Relaxed structures: Fm-3m BaO(100) on Pnma CaMnO3(010)

2 cells of BaO(100) on 1 of CaMnO3(010), with [010] along [001]; the film is strained by −4.3% and −5.0% in the plane and +3.7% along its normal. The learned potential PET-MAD placed the film on the substrate, for up to three pairs of terminations. DFT then relaxed up to 6 Å on each side of the interface, with the rest of the substrate held and the rest of the film rigid, and the same atoms of each slab alone.

The interface (14 Ba, 12 Ca, 12 Mn and 50 O atoms), relaxed in r2SCAN+rVV10:
88
Lattice="5.2433 0 0 0 5.2808 0 0 0 53.76" pbc="T T F"
O 0.234 0.057 7.079
O 2.389 2.697 7.079
Ca 0.059 2.459 7.239
Ca 2.569 5.099 7.238
O 3.724 1.114 8.739
O 4.142 3.755 8.738
Mn 2.629 2.638 8.926
Mn 5.237 5.278 8.925
O 1.101 1.531 9.189
O 1.521 4.171 9.188
Ca 2.594 0.191 10.823
O 2.957 2.578 10.817
Ca 0.028 2.832 10.824
O 4.908 5.217 10.816
O 1.099 1.53 12.415
O 1.523 4.17 12.415
Mn 0 0 12.677
Mn 2.622 2.64 12.677
O 3.72 1.11 12.938
O 4.145 3.751 12.938
O 0.352 0.052 14.529
Ca 5.205 2.431 14.529
O 2.27 2.692 14.529
Ca 2.66 5.072 14.529
O 3.72 1.11 16.12
O 4.145 3.751 16.12
Mn 0 0 16.382
Mn 2.622 2.64 16.382
O 1.099 1.53 16.643
O 1.523 4.17 16.643
Ca 2.583 0.209 18.234
O 2.974 2.588 18.234
Ca 0.039 2.849 18.234
O 4.891 5.229 18.234
O 1.099 1.53 19.825
O 1.523 4.17 19.825
Mn 0 0 20.086
Mn 2.622 2.64 20.086
O 3.72 1.11 20.348
O 4.145 3.751 20.348
O 0.352 0.052 21.939
Ca 5.205 2.431 21.939
O 2.27 2.692 21.939
Ca 2.66 5.072 21.939
O 3.714 1.093 23.554
O 4.152 3.733 23.554
Mn 2.612 2.625 23.787
Mn 0.01 5.265 23.787
O 1.093 1.526 24.038
O 1.53 4.167 24.038
O 2.906 2.59 25.637
O 4.961 5.23 25.637
Ca 2.607 0.147 25.651
Ca 0.017 2.788 25.651
O 1.176 1.456 27.331
O 1.448 4.096 27.331
Mn 5.234 0.01 27.512
Mn 2.634 2.65 27.512
O 3.797 1.183 27.614
O 4.071 3.823 27.615
O 2.546 2.632 29.453
Ba 5.229 2.608 29.495
Ba 2.64 5.248 29.495
O 0.079 5.273 29.453
Ba 2.615 2.623 32.36
Ba 0.013 5.263 32.358
O 5.225 2.626 32.451
O 2.646 5.267 32.451
Ba 0.003 2.624 35.215
O 2.625 2.624 35.215
O 0.003 5.264 35.215
Ba 2.625 5.264 35.215
O 0.003 2.624 38.074
Ba 2.625 2.624 38.074
Ba 0.003 5.264 38.074
O 2.625 5.264 38.074
Ba 0.003 2.624 40.933
O 2.625 2.624 40.933
O 0.003 5.264 40.933
Ba 2.625 5.264 40.933
Ba 2.624 2.624 43.805
Ba 0.003 5.264 43.805
O 0.001 2.625 43.883
O 2.622 5.265 43.883
O 2.625 2.616 46.456
O 0.003 5.257 46.456
Ba 0.004 2.621 46.665
Ba 2.626 5.262 46.665

The strained slab of Fm-3m BaO(100) alone (14 Ba and 14 O atoms), relaxed in r2SCAN+rVV10:
28
Lattice="5.2433 0 0 0 5.2808 0 0 0 30.24" pbc="T T F"
Ba 0.002 2.622 6.54
Ba 2.624 5.262 6.54
O 2.624 2.621 6.736
O 0.003 5.261 6.736
O 0.002 2.622 9.255
O 2.624 5.262 9.255
Ba 2.624 2.622 9.387
Ba 0.002 5.263 9.387
Ba 0.004 2.624 12.261
O 2.625 2.624 12.261
O 0.004 5.265 12.261
Ba 2.625 5.265 12.261
O 0.004 2.624 15.12
Ba 2.625 2.624 15.12
Ba 0.004 5.265 15.12
O 2.625 5.265 15.12
Ba 0.004 2.624 17.979
O 2.625 2.624 17.979
O 0.004 5.265 17.979
Ba 2.625 5.265 17.979
O 0.001 2.626 20.929
Ba 2.624 2.625 20.851
Ba 0.003 5.265 20.851
O 2.623 5.266 20.929
O 2.625 2.617 23.502
O 0.003 5.257 23.502
Ba 0.004 2.622 23.711
Ba 2.626 5.262 23.711

The interface (14 Ba, 12 Ca, 12 Mn and 50 O atoms), relaxed in r2SCAN+rVV10:
88
Lattice="5.2433 0 0 0 5.2808 0 0 0 53.76" pbc="T T F"
O 0.865 1.437 6.605
O 1.759 4.077 6.605
Mn 2.286 2.449 7.107
Mn 0.339 5.09 7.107
O 3.571 1.337 7.236
O 4.296 3.978 7.238
Ca 5.009 2.422 8.794
Ca 2.858 5.061 8.794
O 0.52 0.163 8.913
O 2.102 2.802 8.913
O 3.749 1.175 10.44
O 4.117 3.815 10.439
Mn 0.047 0.015 10.763
Mn 2.575 2.656 10.763
O 1.127 1.508 11.084
O 1.495 4.148 11.084
Ca 2.583 0.209 12.617
O 2.974 2.588 12.617
Ca 0.039 2.849 12.617
O 4.891 5.229 12.617
O 1.099 1.53 14.208
O 1.523 4.17 14.208
Mn 0 0 14.469
Mn 2.622 2.64 14.469
O 3.72 1.11 14.731
O 4.145 3.751 14.731
O 0.352 0.052 16.322
Ca 5.205 2.431 16.322
O 2.27 2.692 16.322
Ca 2.66 5.072 16.322
O 3.72 1.11 17.912
O 4.145 3.751 17.912
Mn 0 0 18.174
Mn 2.622 2.64 18.174
O 1.099 1.53 18.436
O 1.523 4.17 18.436
Ca 2.583 0.209 20.027
O 2.974 2.588 20.027
Ca 0.039 2.849 20.027
O 4.891 5.229 20.027
O 1.099 1.53 21.617
O 1.523 4.17 21.617
Mn 0 0 21.879
Mn 2.622 2.64 21.879
O 3.72 1.11 22.141
O 4.145 3.751 22.141
O 0.33 0.05 23.719
Ca 5.213 2.439 23.717
O 2.291 2.69 23.719
Ca 2.652 5.079 23.718
O 3.721 1.101 25.377
O 4.144 3.741 25.377
Mn 2.615 2.632 25.6
Mn 0.007 5.272 25.6
O 1.103 1.518 25.813
O 1.518 4.158 25.813
Ca 2.65 0.147 27.328
Ca 5.215 2.788 27.327
O 2.837 2.602 27.458
O 5.029 5.243 27.457
O 2.563 0.09 29.77
O 0.059 2.731 29.772
Ba 5.217 0.095 29.976
Ba 2.649 2.735 29.976
Ba 2.616 0.087 32.841
Ba 0.011 2.728 32.834
O 5.233 0.085 32.911
O 2.638 2.726 32.912
Ba 0.003 0.087 35.691
O 2.625 0.087 35.691
O 0.003 2.728 35.691
Ba 2.625 2.728 35.691
O 0.003 0.087 38.55
Ba 2.625 0.087 38.55
Ba 0.003 2.728 38.55
O 2.625 2.728 38.55
Ba 0.003 0.087 41.409
O 2.625 0.087 41.409
O 0.003 2.728 41.409
Ba 2.625 2.728 41.409
Ba 2.624 0.088 44.282
Ba 0.002 2.728 44.282
O 0.001 0.089 44.359
O 2.622 2.729 44.359
O 2.624 0.08 46.932
O 0.003 2.72 46.932
Ba 0.004 0.085 47.141
Ba 2.626 2.725 47.141
